Relaxed structures from a DFT study of these cases:
- cleavage on the (100) plane of PbS (Fm-3m)
- the (100) surface of PbS (Fm-3m); cut between atomic planes 2.99 Å apart, with Pb and S outermost on both sides

They can include metastable forms, forms that only their symmetry keeps from distorting, and reference structures, such as a clean host or a free molecule. Many lattices were held, and may come from another functional. Learned potentials proposed many of the starting structures, and made any amorphous part.

The crystal (PbS), relaxed in r2SCAN with the lattice free:
{"group": "Fm-3m", "cell": {"a": 5.978}, "sites": [["Pb", "4a", 0, 0, 0], ["S", "4b", 0, 0, 0.5]]}

A slab (6 Pb and 6 S atoms), relaxed in r2SCAN with the first 4 atoms held:
12
Lattice="4.2268 0 0 0 4.2268 0 0 0 27.4" pbc="T T F"
S 0 0 12.228
Pb 2.113 2.113 12.228
Pb 0 0 15.216
S 2.113 2.113 15.216
S 4.188 0.002 6.326
Pb 2.15 2.115 6.262
S 2.096 2.113 9.014
Pb 4.224 0 9.083
S 0.04 0.013 18.428
Pb 2.152 2.105 18.358
S 2.162 2.15 21.116
Pb 0.039 4.161 21.183

The crystal (PbS), relaxed in PBEsol with the lattice free:
{"group": "Fm-3m", "cell": {"a": 5.907}, "sites": [["Pb", "4a", 0, 0, 0], ["S", "4b", 0, 0, 0.5]]}

A slab (12 Pb and 12 S atoms), relaxed in r2SCAN with the first 8 atoms held:
24
Lattice="4.2268 -4.2268 0 4.2268 4.2268 0 0 0 27.4" pbc="T T F"
Pb 2.113 -2.113 12.228
S 0 0 12.228
S 4.227 0 12.228
Pb 2.113 2.113 12.228
S 2.113 -2.113 15.216
Pb 0 0 15.216
Pb 4.227 0 15.216
S 2.113 2.113 15.216
Pb 2.113 -2.113 6.26
S 0 0 6.327
S 4.227 0 6.327
Pb 2.113 2.113 6.26
S 2.113 -2.113 9.014
S 2.113 2.113 9.014
Pb 0 0 9.081
Pb 4.227 0 9.081
Pb 2.113 -2.113 18.363
S 0 0 18.43
S 4.227 0 18.43
Pb 2.113 2.113 18.363
S 2.113 -2.113 21.117
S 2.113 2.113 21.117
Pb 0 0 21.184
Pb 4.227 0 21.184
